Relaxed surfaces of Mg2CdTe3 (Cc)

Miller indices refer to the conventional cell with roughly a = 8.0 Å, b = 13.9 Å, c = 8.0 Å, beta = 109.5°. A slab's termination, or an adsorbate's site, needn't be the most stable one. Unless it was free, the lattice is the bulk crystal's, which may come from another functional.

A (010) slab (4 Cd, 8 Mg and 12 Te atoms), relaxed in r2SCAN:
24
Lattice="7.9538 0 0 2.6561 7.5032 0 0 0 25.8662" pbc="T T F"
Te 8.023 2.822 7.014
Te 5.343 6.62 7.017
Mg 0.301 0.209 7.767
Cd 5.64 3.985 7.803
Mg 9.212 3.69 9.359
Mg 6.551 7.447 9.366
Te 9.184 6.489 9.515
Te 3.886 2.742 9.589
Te 7.877 2.79 11.694
Te 5.274 6.505 11.716
Mg 5.224 3.701 11.862
Cd 10.54 7.445 11.851
Cd 9.212 3.694 14.015
Mg 6.552 7.453 14.004
Te 3.946 2.753 14.15
Te 9.205 6.542 14.172
Te 5.214 6.493 16.277
Te 7.856 2.738 16.352
Mg 5.223 3.695 16.5
Mg 10.54 7.442 16.507
Cd 4.312 0.233 18.063
Mg 1.629 3.96 18.099
Te 4.015 2.868 18.849
Te 9.351 6.574 18.852

A (33-1) slab (10 Cd, 20 Mg and 30 Te atoms), relaxed in r2SCAN with the first 12 atoms held:
60
Lattice="7.9534 0 0 0.0073 22.5097 0 0 0 23.6217" pbc="T T F"
Te 7.6 0.942 11.839
Mg 7.624 3.739 11.807
Te 2.3 4.693 11.84
Mg 2.317 7.491 11.803
Te 4.946 8.445 11.782
Mg 4.959 11.242 11.813
Te 7.602 12.156 11.786
Cd 7.611 14.997 11.81
Te 2.35 15.907 11.815
Cd 2.326 18.749 11.819
Te 5.008 19.699 11.816
Mg 4.976 22.497 11.821
Te 7.705 0.873 7.006
Te 2.414 4.584 7.005
Te 5.115 8.328 7.048
Te 7.759 12.128 7.063
Te 2.408 15.872 7.084
Te 5.071 19.616 7.08
Mg 0.023 3.484 7.74
Mg 5.344 22.242 7.736
Cd 2.693 7.224 7.789
Cd 5.362 10.976 7.808
Mg 0.024 14.753 7.772
Mg 2.686 18.493 7.758
Cd 0.931 0.037 9.423
Cd 3.592 3.776 9.433
Mg 6.263 7.508 9.445
Mg 0.967 11.268 9.428
Mg 3.605 15.02 9.428
Mg 6.254 18.777 9.441
Te 3.644 0.924 9.541
Te 6.301 4.703 9.537
Te 6.241 15.972 9.512
Te 0.949 19.692 9.516
Te 0.946 8.463 9.571
Te 3.599 12.218 9.576
Te 3.589 0.961 14.048
Te 6.246 4.687 14.046
Te 0.991 8.427 14.085
Te 3.653 12.2 14.093
Te 6.253 15.959 14.116
Te 0.947 19.717 14.114
Mg 0.954 0.012 14.182
Mg 3.605 3.764 14.192
Cd 6.231 7.539 14.205
Cd 0.944 11.279 14.206
Mg 3.614 15.004 14.188
Mg 6.26 18.765 14.181
Cd 0.056 3.473 15.827
Mg 2.672 18.477 15.848
Cd 5.35 22.221 15.82
Mg 2.684 7.239 15.888
Mg 5.337 10.985 15.891
Mg 0.029 14.731 15.86
Te 2.413 15.855 16.533
Te 7.755 0.823 16.581
Te 2.461 4.609 16.573
Te 5.056 8.375 16.619
Te 7.708 12.124 16.611
Te 5.068 19.57 16.553

A (101) slab (10 Cd, 20 Mg and 30 Te atoms), relaxed in r2SCAN with the first 12 atoms held:
60
Lattice="12.9949 0 0 0 13.7756 0 0 0 23.6241" pbc="T T F"
Te 1.603 1.149 11.842
Te 8.113 1.176 11.782
Mg 12.985 3.436 11.814
Mg 6.487 3.451 11.814
Te 1.616 5.711 11.782
Te 8.1 5.739 11.842
Mg 6.499 8.032 11.805
Cd 12.989 8.045 11.815
Te 8.138 10.298 11.814
Te 1.641 10.365 11.814
Mg 0.001 12.631 11.805
Cd 6.491 12.618 11.815
Te 1.744 1.171 6.996
Te 8.242 5.716 6.996
Te 8.237 1.151 7.08
Te 1.739 5.737 7.08
Te 1.773 10.297 7.064
Te 8.271 10.366 7.064
Mg 0.434 3.447 7.753
Mg 6.931 3.44 7.753
Mg 0.435 8.026 7.765
Cd 6.961 8.042 7.777
Cd 0.463 12.621 7.777
Mg 6.933 12.637 7.765
Mg 9.705 1.146 9.429
Cd 3.169 1.164 9.425
Mg 3.207 5.741 9.429
Cd 9.666 5.724 9.425
Mg 3.2 10.321 9.442
Mg 9.698 10.343 9.442
Te 11.351 3.413 9.544
Te 4.853 3.475 9.544
Te 11.316 8.056 9.512
Te 4.819 12.608 9.512
Te 4.822 8.032 9.569
Te 11.319 12.631 9.569
Te 4.831 8.051 14.05
Te 11.328 12.612 14.05
Te 4.856 3.421 14.084
Te 11.354 3.467 14.084
Te 11.316 8.035 14.117
Te 4.819 12.628 14.117
Mg 3.21 1.153 14.182
Cd 9.67 1.155 14.208
Cd 3.173 5.732 14.208
Mg 9.707 5.735 14.182
Mg 3.206 10.33 14.185
Mg 9.703 10.333 14.185
Cd 6.977 8.038 15.829
Cd 0.48 12.625 15.829
Mg 0.438 3.447 15.874
Mg 6.936 3.441 15.874
Mg 0.438 8.028 15.864
Mg 6.936 12.635 15.864
Te 8.216 1.149 16.614
Te 1.78 1.176 16.562
Te 1.718 5.739 16.614
Te 8.277 5.712 16.562
Te 1.778 10.298 16.561
Te 8.275 10.366 16.561

A (13-3) slab (10 Cd, 20 Mg and 30 Te atoms), relaxed in r2SCAN with the first 12 atoms held:
60
Lattice="13.7752 0 0 4.5887 12.9895 0 0 0 23.6335" pbc="T T F"
Te 2.901 0.845 11.814
Cd 8.237 1.363 11.822
Te 10.554 3.009 11.815
Mg 2.113 3.531 11.824
Te 4.382 5.167 11.785
Mg 9.754 5.69 11.818
Te 12.017 7.337 11.821
Mg 3.628 7.859 11.815
Te 5.922 9.462 11.849
Mg 11.287 10.037 11.817
Te 13.598 11.614 11.818
Cd 5.164 12.2 11.812
Te 12.149 7.289 7.007
Te 6.026 9.452 7.023
Te 3.009 0.738 7.068
Te 10.681 2.963 7.063
Te 4.563 5.13 7.061
Te 13.721 11.572 7.07
Cd 8.678 1.209 7.801
Cd 2.569 3.366 7.802
Mg 10.181 5.553 7.752
Mg 4.053 7.716 7.754
Mg 11.7 9.873 7.751
Mg 5.574 12.038 7.763
Mg 4.362 0.282 9.445
Mg 12.017 2.465 9.441
Mg 5.902 4.639 9.442
Cd 13.519 6.806 9.417
Cd 7.398 8.962 9.429
Mg 15.075 11.115 9.448
Te 6.629 1.932 9.548
Te 8.214 6.221 9.546
Te 15.873 8.426 9.545
Te 9.751 10.586 9.544
Te 17.357 12.75 9.508
Te 14.312 4.068 9.58
Te 6.658 1.909 14.125
Te 14.34 4.059 14.093
Te 8.219 6.263 14.085
Te 15.87 8.424 14.087
Te 9.706 10.591 14.054
Te 17.339 12.765 14.091
Mg 4.362 0.301 14.189
Mg 12.021 2.482 14.19
Cd 5.857 4.651 14.206
Cd 13.52 6.797 14.215
Mg 7.433 8.953 14.198
Mg 15.075 11.113 14.19
Cd 11.723 9.882 15.846
Cd 5.615 12.035 15.832
Mg 8.663 1.227 15.868
Mg 2.527 3.389 15.889
Mg 10.169 5.554 15.88
Mg 4.048 7.719 15.88
Te 10.648 2.962 16.547
Te 3.031 0.798 16.57
Te 4.493 5.133 16.622
Te 12.161 7.266 16.637
Te 6.071 9.411 16.57
Te 13.741 11.624 16.567
